Relaxed structures from a DFT study of S at the coincidence interface of Cu(111) with Ta-terminated trigonal Ta2N(0001)

They can include metastable forms and reference structures, such as a clean host or a free molecule. Learned potentials proposed many of the starting structures, and made any amorphous part.

A periodic cell (Cu91N18STa36), relaxed in r2SCAN with the first 31 atoms held:
146
Lattice="8.849 2.1896 0 -6.3207 6.5687 0 0 0 24.4581" pbc="T T T"
N 0.414 4.614 19.546
N 3.371 5.349 19.546
N 1.256 7.543 19.546
N -0.437 1.718 19.59
N 2.528 2.434 19.555
N 5.494 3.158 19.59
N -2.545 3.871 19.59
N -4.647 6.081 19.555
N -1.689 6.802 19.555
Ta 1.271 1.219 20.847
Ta 4.208 1.929 20.847
Ta -2.966 5.6 20.847
Ta 7.206 2.64 20.903
Ta -0.844 3.46 20.903
Ta 2.095 4.14 20.853
Ta 4.999 4.837 20.903
Ta 0.005 6.324 20.853
Ta 2.941 7.042 20.853
Cu 0.53 4.938 23.033
Cu 3.032 5.288 23.033
Cu -3.376 7.295 23.031
Cu 1.479 7.28 23.033
Cu 0.284 0.52 23.115
Cu 1.645 2.766 23.072
Cu 4.096 3.133 23.115
Cu -1.868 5.094 23.115
Cu -4.493 5.151 23.072
Cu -0.961 7.4 23.072
Cu -0.794 2.678 23.284
Cu 6.504 2.988 23.284
Cu 5.651 5.271 23.284
Cu 2.917 2.204 0.701
Cu 7.897 2.197 0.745
Cu -0.843 4.349 0.731
Cu 1.701 4.39 0.66
Cu 4.193 4.463 0.732
Cu 0.336 6.548 0.658
Cu -4.685 6.606 0.694
Cu -2.166 6.582 0.688
Cu 2.889 6.648 0.656
Cu 0.427 2.16 0.791
Cu 5.363 2.193 0.785
Cu -3.396 4.467 0.773
Cu 6.699 4.397 0.858
Cu 2.882 3.691 2.747
Cu -0.929 5.879 2.744
Cu 1.608 5.884 2.728
Cu -0.907 1.488 2.809
Cu 1.622 1.493 2.788
Cu 4.124 1.48 2.789
Cu -2.188 3.708 2.788
Cu 0.364 3.7 2.758
Cu 5.393 3.677 2.803
Cu -3.47 5.898 2.769
Cu 4.124 5.893 2.759
Cu 0.339 8.047 2.79
Cu 2.863 8.066 2.767
Cu 0.301 0.771 4.824
Cu 2.825 0.781 4.819
Cu -0.955 2.992 4.788
Cu 1.575 2.988 4.788
Cu 4.105 2.97 4.809
Cu 6.645 2.967 4.84
Cu -4.764 5.149 4.823
Cu -2.245 5.181 4.784
Cu 0.306 5.187 4.797
Cu 2.837 5.175 4.805
Cu 5.37 5.161 4.804
Cu -0.947 7.345 4.838
Cu 1.574 7.345 4.871
Cu 0.257 2.27 6.791
Cu 2.803 2.27 6.808
Cu -1.046 4.493 6.785
Cu 1.541 4.479 6.823
Cu 4.087 4.463 6.831
Cu 6.632 4.473 6.849
Cu -4.812 6.617 6.84
Cu -2.265 6.632 6.841
Cu 5.359 2.259 6.856
Cu 7.851 2.258 6.948
Cu -3.531 4.413 6.851
Cu 0.271 6.631 6.968
Cu 2.799 6.633 6.968
Cu 0.124 3.816 8.702
Cu 4.053 1.526 8.806
Cu 1.46 1.576 8.77
Cu 2.836 3.772 8.806
Cu 5.397 3.774 8.826
Cu -3.597 5.835 8.805
Cu -1.016 1.601 8.967
Cu -2.307 3.741 8.979
Cu -1.085 5.906 8.992
Cu 4.049 5.915 9.034
Cu 2.733 8.146 9.034
Cu 1.507 5.895 9.084
Cu 0.214 8.1 9.052
Cu 1.256 3.306 10.556
Cu -3.646 7.22 10.627
Cu 4.309 3.046 10.726
Cu 0.184 1.034 11.033
Cu 6.612 2.99 11.147
Cu -1.085 3.158 11.142
Cu -2.51 5.172 11.109
Cu 2.864 5.261 11.145
Cu -1.178 7.262 11.067
Cu 5.312 5.18 11.162
Cu -5.005 5.341 11.155
Cu 0.207 5.292 11.196
Cu 1.411 7.424 11.219
S 2.616 2.399 11.856
Ta 0.826 2.927 13.334
Ta -2.079 2.173 13.39
Ta 3.855 3.666 13.402
Ta -1.239 5.097 13.383
Ta 1.694 5.833 13.409
Ta 4.651 6.519 13.384
Ta -3.338 7.191 13.355
Ta -0.359 8.023 13.384
Ta 2.537 8.708 13.379
N -0.387 1.691 14.669
N 2.542 2.408 14.703
N 5.498 3.143 14.7
N -2.506 3.877 14.684
N 0.442 4.596 14.693
N 3.382 5.336 14.706
N -4.619 6.067 14.685
N -1.67 6.807 14.684
N 1.279 7.528 14.696
Ta 1.276 1.203 15.964
Ta 4.232 1.933 15.972
Ta 7.178 2.666 15.958
Ta -0.829 3.392 15.963
Ta 2.118 4.126 15.978
Ta 5.076 4.858 15.971
Ta -2.933 5.579 15.963
Ta 0.012 6.314 15.959
Ta 2.964 7.047 15.964
Ta 8.846 2.188 18.299
Ta 0.836 2.909 18.307
Ta 3.796 3.639 18.309
Ta 6.74 4.37 18.321
Ta -1.27 5.098 18.302
Ta 1.682 5.834 18.291
Ta 4.636 6.561 18.305
Ta -3.372 7.29 18.298
Ta -0.423 8.026 18.3

A slab (Cu91N18STa36), relaxed in r2SCAN with the first 31 atoms held:
146
Lattice="8.849 2.1896 0 -6.3207 6.5687 0 0 0 35.14" pbc="T T F"
N -0.431 1.711 12.709
N 2.533 2.427 12.674
N 5.499 3.151 12.709
N -2.539 3.864 12.709
N 0.419 4.607 12.664
N 3.376 5.342 12.664
N -4.642 6.074 12.674
N -1.684 6.795 12.674
N 1.262 7.536 12.664
Ta 1.276 1.212 13.966
Ta 4.213 1.922 13.966
Ta 7.211 2.633 14.022
Ta -0.839 3.453 14.022
Ta 2.1 4.133 13.972
Ta 5.005 4.83 14.022
Ta -2.961 5.592 13.966
Ta 0.01 6.317 13.972
Ta 2.946 7.035 13.972
Cu 0.289 0.513 16.234
Cu 1.651 2.758 16.191
Cu 4.101 3.126 16.234
Cu 0.535 4.931 16.152
Cu -4.488 5.143 16.191
Cu -1.862 5.087 16.234
Cu 3.038 5.28 16.152
Cu -3.371 7.288 16.15
Cu 1.484 7.273 16.152
Cu -0.956 7.393 16.191
Cu -0.789 2.671 16.403
Cu 6.509 2.981 16.403
Cu 5.657 5.264 16.403
S -0.42 1.694 4.72
Ta 0.852 2.921 6.441
Ta 6.727 4.374 6.438
Ta 2.531 8.735 6.441
Ta 3.796 3.631 6.524
Ta -4.206 4.376 6.523
Ta -1.27 5.12 6.506
Ta 1.675 5.833 6.53
Ta -3.351 7.283 6.505
Ta -0.437 8.005 6.506
N -0.423 1.693 7.764
N 2.517 2.416 7.782
N 5.493 3.154 7.783
N -2.515 3.873 7.783
N 0.412 4.598 7.784
N 3.375 5.342 7.786
N -4.641 6.084 7.782
N -1.685 6.802 7.791
N 1.263 7.548 7.784
Ta 1.267 1.206 9.048
Ta 4.214 1.937 9.047
Ta 2.11 4.127 9.049
Ta -2.95 5.585 9.047
Ta 0.001 6.314 9.05
Ta 2.95 7.045 9.049
Ta 7.161 2.664 9.052
Ta -0.842 3.397 9.053
Ta 5.056 4.856 9.05
Ta 0.84 2.906 11.402
Ta 3.797 3.633 11.401
Ta 6.741 4.368 11.423
Ta -1.27 5.096 11.399
Ta 1.684 5.828 11.39
Ta 4.641 6.556 11.399
Ta -3.37 7.287 11.39
Ta -0.422 8.022 11.398
Ta 2.53 8.752 11.402
Cu 2.961 2.165 18.294
Cu 7.941 2.162 18.338
Cu -0.802 4.312 18.338
Cu 1.74 4.346 18.253
Cu 4.237 4.423 18.338
Cu -2.12 6.546 18.296
Cu 0.379 6.512 18.253
Cu -4.635 6.564 18.296
Cu 2.935 6.606 18.256
Cu 0.466 2.119 18.387
Cu 5.41 2.161 18.387
Cu -3.349 4.426 18.39
Cu 6.742 4.363 18.466
Cu 1.683 5.813 20.329
Cu -0.833 1.425 20.436
Cu 1.701 1.428 20.409
Cu 4.198 1.423 20.408
Cu -2.107 3.64 20.438
Cu 0.437 3.624 20.389
Cu 2.951 3.622 20.369
Cu 5.462 3.619 20.436
Cu -3.377 5.833 20.411
Cu -0.849 5.812 20.37
Cu 4.202 5.83 20.389
Cu 0.411 7.987 20.388
Cu 2.947 8.008 20.37
Cu 0.418 5.08 22.435
Cu 2.939 5.074 22.434
Cu 1.683 7.258 22.433
Cu 0.423 0.688 22.468
Cu -0.844 2.887 22.472
Cu 1.682 2.885 22.456
Cu 4.2 2.882 22.469
Cu 6.737 2.878 22.471
Cu -4.642 5.075 22.457
Cu -2.111 5.084 22.47
Cu 5.468 5.076 22.472
Cu -3.377 7.265 22.481
Cu -0.849 7.263 22.456
Cu 7.999 2.147 24.519
Cu 0.414 2.15 24.526
Cu 2.938 2.154 24.531
Cu 5.467 2.153 24.526
Cu -3.379 4.344 24.526
Cu -0.848 4.346 24.519
Cu 1.675 4.344 24.51
Cu 4.2 4.344 24.52
Cu 6.734 4.342 24.527
Cu -4.642 6.529 24.531
Cu -2.113 6.535 24.531
Cu 0.414 6.532 24.509
Cu 2.941 6.53 24.51
Cu -0.854 1.411 26.578
Cu 1.673 1.412 26.585
Cu 4.202 1.415 26.584
Cu -2.116 3.605 26.578
Cu 0.41 3.603 26.575
Cu 2.935 3.605 26.578
Cu 5.463 3.606 26.578
Cu -3.381 5.793 26.585
Cu -0.852 5.795 26.578
Cu 1.674 5.793 26.571
Cu 4.201 5.794 26.576
Cu 0.41 7.982 26.576
Cu 2.939 7.98 26.578
Cu 0.409 0.679 28.621
Cu -0.855 2.87 28.617
Cu 1.673 2.87 28.62
Cu 4.201 2.872 28.621
Cu 6.729 2.87 28.617
Cu -4.647 5.059 28.621
Cu -2.117 5.06 28.62
Cu 0.411 5.06 28.616
Cu 2.937 5.06 28.617
Cu 5.466 5.061 28.618
Cu -3.383 7.249 28.625
Cu 1.674 7.248 28.617
Cu -0.853 7.25 28.619

A slab (Cu91N18STa36), relaxed in r2SCAN with the first 31 atoms held:
146
Lattice="8.849 2.1896 0 -6.3207 6.5687 0 0 0 35.14" pbc="T T F"
N -0.431 1.711 12.709
N 2.533 2.427 12.674
N 5.499 3.151 12.709
N -2.539 3.864 12.709
N 0.419 4.607 12.664
N 3.376 5.342 12.664
N -4.642 6.074 12.674
N -1.684 6.795 12.674
N 1.262 7.536 12.664
Ta 1.276 1.212 13.966
Ta 4.213 1.922 13.966
Ta 7.211 2.633 14.022
Ta -0.839 3.453 14.022
Ta 2.1 4.133 13.972
Ta 5.005 4.83 14.022
Ta -2.961 5.592 13.966
Ta 0.01 6.317 13.972
Ta 2.946 7.035 13.972
Cu 0.289 0.513 16.234
Cu 1.651 2.758 16.191
Cu 4.101 3.126 16.234
Cu 0.535 4.931 16.152
Cu -4.488 5.143 16.191
Cu -1.862 5.087 16.234
Cu 3.038 5.28 16.152
Cu -3.371 7.288 16.15
Cu 1.484 7.273 16.152
Cu -0.956 7.393 16.191
Cu -0.789 2.671 16.403
Cu 6.509 2.981 16.403
Cu 5.657 5.264 16.403
S 5.055 4.857 4.737
Ta -2.089 2.175 6.47
Ta 0.84 2.916 6.498
Ta 3.78 3.627 6.474
Ta -4.218 4.389 6.474
Ta -1.239 5.124 6.522
Ta 1.65 5.84 6.528
Ta -3.367 7.288 6.497
Ta -0.413 7.986 6.521
Ta 2.523 8.747 6.498
N -0.386 1.683 7.791
N 2.5 2.396 7.791
N 5.476 3.169 7.756
N -2.538 3.87 7.756
N 0.421 4.602 7.793
N 3.388 5.338 7.756
N -4.645 6.111 7.791
N -1.693 6.804 7.791
N 1.268 7.54 7.793
Ta 4.215 1.941 9.029
Ta 7.159 2.67 9.032
Ta -0.847 3.393 9.032
Ta 2.113 4.127 9.031
Ta 5.057 4.856 9.049
Ta -2.952 5.581 9.028
Ta 2.953 7.043 9.031
Ta 1.264 1.207 9.073
Ta 0 6.314 9.056
Ta 0.838 2.908 11.4
Ta 3.797 3.634 11.396
Ta 6.742 4.368 11.415
Ta -1.271 5.095 11.397
Ta 1.687 5.827 11.388
Ta 4.64 6.555 11.394
Ta -3.368 7.286 11.393
Ta -0.422 8.024 11.397
Ta 2.528 8.751 11.4
Cu 2.962 2.168 18.296
Cu 7.942 2.165 18.339
Cu -0.801 4.316 18.339
Cu 1.741 4.35 18.255
Cu 4.237 4.426 18.339
Cu -2.119 6.549 18.297
Cu 0.381 6.516 18.256
Cu -4.634 6.568 18.298
Cu 2.935 6.61 18.257
Cu 0.467 2.123 18.389
Cu 5.411 2.164 18.388
Cu -3.348 4.429 18.39
Cu 6.743 4.366 18.468
Cu 1.684 5.819 20.332
Cu -0.832 1.431 20.439
Cu 1.702 1.434 20.412
Cu 4.199 1.428 20.411
Cu -2.106 3.646 20.44
Cu 0.438 3.63 20.391
Cu 2.952 3.627 20.372
Cu 5.463 3.625 20.439
Cu -3.376 5.838 20.413
Cu -0.848 5.817 20.373
Cu 4.203 5.835 20.392
Cu 0.412 7.993 20.391
Cu 2.948 8.014 20.373
Cu 0.42 5.087 22.439
Cu 2.941 5.081 22.438
Cu 1.685 7.265 22.437
Cu 0.424 0.696 22.472
Cu -0.842 2.895 22.476
Cu 1.683 2.893 22.46
Cu 4.202 2.889 22.472
Cu 6.739 2.886 22.475
Cu -4.64 5.082 22.46
Cu -2.109 5.091 22.473
Cu 5.47 5.084 22.476
Cu -3.375 7.272 22.484
Cu -0.847 7.27 22.46
Cu 0.416 2.159 24.53
Cu 2.94 2.163 24.536
Cu 5.469 2.162 24.531
Cu 8.001 2.156 24.524
Cu -3.377 4.353 24.53
Cu -0.846 4.355 24.523
Cu 1.677 4.353 24.514
Cu 4.202 4.353 24.524
Cu 6.736 4.351 24.532
Cu -4.64 6.538 24.536
Cu -2.111 6.544 24.536
Cu 0.416 6.541 24.514
Cu 2.943 6.539 24.514
Cu -0.852 1.421 26.583
Cu 1.676 1.422 26.59
Cu 4.204 1.425 26.59
Cu -2.114 3.615 26.583
Cu 0.413 3.614 26.581
Cu 2.937 3.615 26.583
Cu 5.466 3.615 26.584
Cu -3.379 5.803 26.59
Cu -0.849 5.804 26.583
Cu 1.676 5.803 26.576
Cu 4.203 5.804 26.582
Cu 0.412 7.992 26.581
Cu 2.941 7.99 26.584
Cu 0.411 0.689 28.627
Cu -0.852 2.88 28.623
Cu 1.675 2.88 28.626
Cu 4.203 2.882 28.627
Cu 6.731 2.881 28.623
Cu -4.644 5.069 28.627
Cu -2.114 5.071 28.626
Cu 0.413 5.07 28.622
Cu 2.939 5.07 28.623
Cu 5.468 5.071 28.624
Cu -3.38 7.26 28.631
Cu -0.851 7.26 28.625
Cu 1.676 7.259 28.623

A slab (Cu91N18STa36), relaxed in r2SCAN with the first 31 atoms held:
146
Lattice="8.849 2.1896 0 -6.3207 6.5687 0 0 0 35.14" pbc="T T F"
N -0.431 1.711 12.709
N 2.533 2.427 12.674
N 5.499 3.151 12.709
N -2.539 3.864 12.709
N 0.419 4.607 12.664
N 3.376 5.342 12.664
N -4.642 6.074 12.674
N -1.684 6.795 12.674
N 1.262 7.536 12.664
Ta 1.276 1.212 13.966
Ta 4.213 1.922 13.966
Ta 7.211 2.633 14.022
Ta -0.839 3.453 14.022
Ta 2.1 4.133 13.972
Ta 5.005 4.83 14.022
Ta -2.961 5.592 13.966
Ta 0.01 6.317 13.972
Ta 2.946 7.035 13.972
Cu 0.289 0.513 16.234
Cu 1.651 2.758 16.191
Cu 4.101 3.126 16.234
Cu 0.535 4.931 16.152
Cu -4.488 5.143 16.191
Cu -1.862 5.087 16.234
Cu 3.038 5.28 16.152
Cu -3.371 7.288 16.15
Cu 1.484 7.273 16.152
Cu -0.956 7.393 16.191
Cu -0.789 2.671 16.403
Cu 6.509 2.981 16.403
Cu 5.657 5.264 16.403
Ta 0.841 2.912 6.502
Ta 3.794 3.643 6.502
Ta 6.742 4.372 6.498
Ta -1.265 5.101 6.502
Ta 1.685 5.832 6.507
Ta 4.636 6.561 6.502
Ta -3.371 7.291 6.501
Ta -0.421 8.023 6.502
Ta 2.527 8.752 6.502
N -0.423 1.695 7.779
N 2.529 2.424 7.777
N 5.48 3.156 7.779
N -2.527 3.882 7.778
N 0.42 4.611 7.779
N 3.374 5.343 7.779
N -4.635 6.074 7.778
N -1.686 6.803 7.777
N 1.264 7.536 7.779
Ta 1.265 1.208 9.038
Ta 4.215 1.937 9.039
Ta 7.163 2.667 9.043
Ta -0.842 3.396 9.042
Ta 2.109 4.127 9.042
Ta 5.057 4.857 9.043
Ta -2.95 5.587 9.039
Ta 0 6.315 9.041
Ta 2.949 7.048 9.041
Ta 0.838 2.905 11.396
Ta 3.797 3.634 11.398
Ta 6.742 4.368 11.417
Ta -1.269 5.097 11.397
Ta 1.685 5.828 11.387
Ta 4.641 6.555 11.396
Ta -3.371 7.287 11.388
Ta -0.422 8.023 11.396
Ta 2.53 8.753 11.396
Cu 2.961 2.168 18.294
Cu 7.942 2.164 18.34
Cu -0.803 4.315 18.337
Cu 1.738 4.349 18.261
Cu 4.235 4.426 18.338
Cu -2.12 6.548 18.298
Cu 0.378 6.515 18.254
Cu -4.636 6.567 18.297
Cu 2.933 6.61 18.254
Cu 0.465 2.123 18.387
Cu 5.409 2.163 18.389
Cu -3.349 4.429 18.39
Cu 6.741 4.366 18.467
Cu 1.682 5.819 20.333
Cu -0.834 1.429 20.437
Cu 1.7 1.433 20.409
Cu 4.195 1.426 20.412
Cu -2.11 3.645 20.441
Cu 0.433 3.627 20.392
Cu 2.95 3.624 20.372
Cu 5.459 3.624 20.436
Cu -3.378 5.837 20.411
Cu -0.851 5.814 20.372
Cu 4.2 5.834 20.39
Cu 0.41 7.992 20.389
Cu 2.948 8.011 20.375
Cu 0.417 5.085 22.435
Cu 2.937 5.078 22.436
Cu 1.683 7.266 22.438
Cu 0.422 0.695 22.467
Cu -0.848 2.892 22.477
Cu 1.679 2.891 22.457
Cu 4.2 2.885 22.474
Cu 6.735 2.884 22.471
Cu -4.639 5.081 22.462
Cu -2.114 5.091 22.476
Cu 5.466 5.081 22.474
Cu -3.379 7.267 22.485
Cu -0.85 7.267 22.456
Cu 0.411 2.158 24.527
Cu 2.933 2.16 24.531
Cu 5.467 2.155 24.53
Cu 7.999 2.154 24.525
Cu -3.382 4.343 24.534
Cu 1.673 4.348 24.512
Cu 4.196 4.346 24.52
Cu 6.727 4.346 24.532
Cu -0.848 4.352 24.519
Cu -4.648 6.537 24.538
Cu -2.11 6.541 24.539
Cu 0.416 6.536 24.51
Cu 2.939 6.531 24.509
Cu -0.853 1.42 26.578
Cu 1.668 1.433 26.602
Cu 4.188 1.43 26.58
Cu -2.105 3.615 26.574
Cu 0.416 3.615 26.591
Cu 2.924 3.616 26.595
Cu 5.456 3.613 26.579
Cu -3.383 5.798 26.564
Cu -0.839 5.795 26.597
Cu 1.671 5.789 26.586
Cu 4.187 5.788 26.597
Cu 0.409 7.982 26.576
Cu 2.934 7.971 26.574
Cu 0.396 0.655 28.609
Cu -0.872 2.86 28.613
Cu 4.219 2.873 28.617
Cu 6.727 2.876 28.618
Cu -4.633 5.079 28.608
Cu -2.14 5.071 28.607
Cu 5.493 5.071 28.607
Cu -3.38 7.234 28.612
Cu -0.877 7.279 28.608
Cu 1.665 7.273 28.613
Cu 1.667 2.791 28.69
Cu 0.336 5.109 28.686
Cu 3.006 5.104 28.691
S 1.664 4.33 30.268

A slab (Cu90N18STa36), relaxed in r2SCAN with the first 31 atoms held:
145
Lattice="8.849 2.1896 0 -6.3207 6.5687 0 0 0 35.14" pbc="T T F"
N -0.431 1.711 12.709
N 2.533 2.427 12.674
N 5.499 3.151 12.709
N -2.539 3.864 12.709
N 0.419 4.607 12.664
N 3.376 5.342 12.664
N -4.642 6.074 12.674
N -1.684 6.795 12.674
N 1.262 7.536 12.664
Ta 1.276 1.212 13.966
Ta 4.213 1.922 13.966
Ta 7.211 2.633 14.022
Ta -0.839 3.453 14.022
Ta 2.1 4.133 13.972
Ta 5.005 4.83 14.022
Ta -2.961 5.592 13.966
Ta 0.01 6.317 13.972
Ta 2.946 7.035 13.972
Cu 0.289 0.513 16.234
Cu 1.651 2.758 16.191
Cu 4.101 3.126 16.234
Cu 0.535 4.931 16.152
Cu -4.488 5.143 16.191
Cu -1.862 5.087 16.234
Cu 3.038 5.28 16.152
Cu -3.371 7.288 16.15
Cu 1.484 7.273 16.152
Cu -0.956 7.393 16.191
Cu -0.789 2.671 16.403
Cu 6.509 2.981 16.403
Cu 5.657 5.264 16.403
S 2.53 2.423 4.721
Ta 0.829 2.912 6.441
Ta 3.807 3.649 6.441
Ta -3.365 7.274 6.44
Ta 6.747 4.359 6.519
Ta -1.255 5.104 6.523
Ta 1.682 5.85 6.512
Ta 4.628 6.56 6.523
Ta -0.398 8.013 6.505
Ta 2.514 8.734 6.506
N -0.408 1.692 7.783
N 2.531 2.421 7.763
N 5.47 3.146 7.783
N -2.525 3.879 7.785
N 0.435 4.601 7.783
N 3.369 5.328 7.783
N -4.633 6.085 7.782
N -1.69 6.813 7.782
N 1.265 7.533 7.793
Ta 1.264 1.204 9.048
Ta 4.219 1.934 9.049
Ta -0.841 3.394 9.05
Ta 5.06 4.856 9.05
Ta -2.948 5.583 9.046
Ta 0.001 6.312 9.049
Ta 2.952 7.045 9.049
Ta 7.165 2.666 9.051
Ta 2.11 4.128 9.052
Ta 0.838 2.905 11.402
Ta 3.798 3.635 11.404
Ta 6.743 4.367 11.42
Ta -1.268 5.097 11.4
Ta 1.686 5.828 11.389
Ta 4.64 6.556 11.399
Ta -3.37 7.286 11.394
Ta -0.421 8.022 11.398
Ta 2.53 8.752 11.398
Cu 2.962 2.168 18.296
Cu 7.943 2.163 18.338
Cu -0.801 4.314 18.34
Cu 1.74 4.349 18.254
Cu 4.237 4.426 18.34
Cu -2.119 6.548 18.297
Cu 0.38 6.514 18.254
Cu -4.634 6.567 18.298
Cu 2.935 6.609 18.256
Cu 0.466 2.122 18.388
Cu 5.411 2.163 18.388
Cu -3.348 4.429 18.391
Cu 6.743 4.365 18.467
Cu 1.684 5.816 20.33
Cu -0.833 1.429 20.438
Cu 1.702 1.433 20.412
Cu 4.198 1.427 20.41
Cu -2.107 3.643 20.441
Cu 0.437 3.627 20.392
Cu 2.95 3.626 20.372
Cu 5.46 3.623 20.438
Cu -3.375 5.837 20.414
Cu -0.848 5.814 20.372
Cu 4.202 5.834 20.392
Cu 0.412 7.991 20.389
Cu 2.949 8.013 20.372
Cu 0.42 5.084 22.437
Cu 2.938 5.081 22.438
Cu 1.685 7.266 22.432
Cu 0.425 0.698 22.47
Cu -0.841 2.892 22.476
Cu 1.682 2.892 22.467
Cu 4.198 2.889 22.472
Cu 6.737 2.885 22.471
Cu -4.64 5.084 22.46
Cu -2.108 5.09 22.473
Cu 5.468 5.082 22.476
Cu -3.374 7.273 22.485
Cu -0.847 7.268 22.456
Cu 0.418 2.159 24.54
Cu 2.937 2.163 24.546
Cu 5.466 2.159 24.523
Cu 8.001 2.157 24.516
Cu -0.84 4.348 24.52
Cu 1.677 4.349 24.523
Cu 4.195 4.348 24.521
Cu 6.733 4.347 24.529
Cu -3.376 4.351 24.527
Cu -4.64 6.544 24.534
Cu -2.109 6.542 24.532
Cu 0.419 6.538 24.505
Cu 2.942 6.539 24.511
Cu -0.845 1.424 26.581
Cu 1.677 1.446 26.627
Cu 4.197 1.427 26.587
Cu -2.111 3.616 26.572
Cu 0.432 3.601 26.614
Cu 2.918 3.602 26.619
Cu 5.462 3.615 26.569
Cu -3.382 5.803 26.579
Cu -0.847 5.799 26.568
Cu 1.678 5.795 26.573
Cu 4.206 5.8 26.57
Cu 0.413 7.99 26.564
Cu 2.945 7.992 26.568
Cu 0.398 0.668 28.594
Cu -0.875 2.878 28.591
Cu 4.23 2.88 28.593
Cu 6.739 2.88 28.617
Cu -4.639 5.077 28.622
Cu -2.108 5.062 28.621
Cu 0.404 5.092 28.587
Cu 2.953 5.094 28.591
Cu 5.461 5.071 28.619
Cu -3.365 7.238 28.6
Cu -0.853 7.265 28.619
Cu 1.674 7.254 28.616

A slab (Cu91N18STa36), relaxed in r2SCAN with the first 31 atoms held:
146
Lattice="8.849 2.1896 0 -6.3207 6.5687 0 0 0 35.14" pbc="T T F"
N -0.431 1.711 12.709
N 2.533 2.427 12.674
N 5.499 3.151 12.709
N -2.539 3.864 12.709
N 0.419 4.607 12.664
N 3.376 5.342 12.664
N -4.642 6.074 12.674
N -1.684 6.795 12.674
N 1.262 7.536 12.664
Ta 1.276 1.212 13.966
Ta 4.213 1.922 13.966
Ta 7.211 2.633 14.022
Ta -0.839 3.453 14.022
Ta 2.1 4.133 13.972
Ta 5.005 4.83 14.022
Ta -2.961 5.592 13.966
Ta 0.01 6.317 13.972
Ta 2.946 7.035 13.972
Cu 0.289 0.513 16.234
Cu 1.651 2.758 16.191
Cu 4.101 3.126 16.234
Cu 0.535 4.931 16.152
Cu -4.488 5.143 16.191
Cu -1.862 5.087 16.234
Cu 3.038 5.28 16.152
Cu -3.371 7.288 16.15
Cu 1.484 7.273 16.152
Cu -0.956 7.393 16.191
Cu -0.789 2.671 16.403
Cu 6.509 2.981 16.403
Cu 5.657 5.264 16.403
Ta 0.841 2.913 6.502
Ta 3.794 3.643 6.502
Ta 6.742 4.373 6.498
Ta -1.264 5.101 6.502
Ta 1.685 5.833 6.507
Ta 4.636 6.561 6.503
Ta -3.371 7.292 6.501
Ta -0.421 8.023 6.502
Ta 2.527 8.753 6.502
N -0.424 1.695 7.778
N 2.529 2.425 7.777
N 5.48 3.157 7.779
N -2.527 3.882 7.779
N 0.42 4.612 7.779
N 3.374 5.344 7.779
N -4.635 6.075 7.778
N -1.686 6.804 7.777
N 1.263 7.537 7.779
Ta 1.265 1.209 9.038
Ta 4.215 1.938 9.039
Ta 7.163 2.668 9.043
Ta -0.842 3.397 9.043
Ta 2.109 4.128 9.041
Ta 5.058 4.858 9.043
Ta -2.95 5.587 9.038
Ta 0 6.316 9.041
Ta 2.949 7.048 9.041
Ta 0.839 2.905 11.396
Ta 3.797 3.634 11.397
Ta 6.742 4.368 11.417
Ta -1.27 5.096 11.397
Ta 1.685 5.828 11.387
Ta 4.64 6.555 11.396
Ta -3.371 7.287 11.388
Ta -0.422 8.023 11.396
Ta 2.53 8.753 11.396
Cu 2.961 2.168 18.297
Cu 7.942 2.164 18.338
Cu -0.802 4.314 18.339
Cu 1.74 4.349 18.258
Cu 4.236 4.425 18.339
Cu -2.118 6.548 18.297
Cu 0.381 6.514 18.256
Cu -4.635 6.566 18.296
Cu 2.935 6.608 18.257
Cu 0.466 2.123 18.389
Cu 5.411 2.163 18.389
Cu -3.349 4.429 18.39
Cu 6.742 4.365 18.466
Cu 1.684 5.816 20.335
Cu -0.833 1.428 20.437
Cu 1.701 1.431 20.414
Cu 4.198 1.426 20.411
Cu -2.109 3.643 20.439
Cu 0.436 3.627 20.392
Cu 2.952 3.624 20.372
Cu 5.462 3.623 20.441
Cu -3.376 5.838 20.411
Cu -0.847 5.814 20.371
Cu 4.203 5.833 20.392
Cu 0.411 7.991 20.389
Cu 2.947 8.011 20.371
Cu 0.417 5.082 22.444
Cu 2.939 5.076 22.439
Cu 1.684 7.263 22.434
Cu 0.422 0.693 22.468
Cu -0.845 2.893 22.471
Cu 1.683 2.891 22.461
Cu 4.199 2.887 22.474
Cu 6.738 2.881 22.472
Cu -4.639 5.081 22.454
Cu -2.111 5.088 22.471
Cu 5.469 5.082 22.482
Cu -3.373 7.269 22.49
Cu -0.848 7.265 22.454
Cu 0.414 2.155 24.52
Cu 2.937 2.159 24.544
Cu 5.466 2.156 24.521
Cu 8 2.15 24.522
Cu -0.85 4.342 24.525
Cu 1.678 4.348 24.521
Cu 4.2 4.345 24.531
Cu 6.733 4.343 24.53
Cu -3.383 4.353 24.532
Cu -4.644 6.534 24.534
Cu -2.106 6.54 24.537
Cu 0.417 6.536 24.512
Cu 2.943 6.532 24.503
Cu -0.853 1.416 26.567
Cu 1.672 1.427 26.599
Cu 4.207 1.433 26.598
Cu -2.129 3.605 26.574
Cu 0.419 3.597 26.587
Cu 2.935 3.609 26.61
Cu 5.455 3.603 26.594
Cu -3.376 5.811 26.581
Cu -0.84 5.788 26.574
Cu 1.684 5.793 26.587
Cu 4.187 5.796 26.588
Cu 0.409 7.987 26.565
Cu 2.939 7.982 26.567
Cu 0.392 0.674 28.607
Cu -0.882 2.865 28.6
Cu 6.743 2.864 28.603
Cu -4.641 5.091 28.603
Cu -2.116 5.064 28.614
Cu 0.391 5.068 28.62
Cu 5.482 5.08 28.619
Cu -3.376 7.231 28.627
Cu -0.832 7.234 28.603
Cu 1.675 7.27 28.603
Cu 1.61 2.84 28.697
Cu 4.257 2.84 28.702
Cu 2.941 5.13 28.698
S 2.927 3.6 30.297
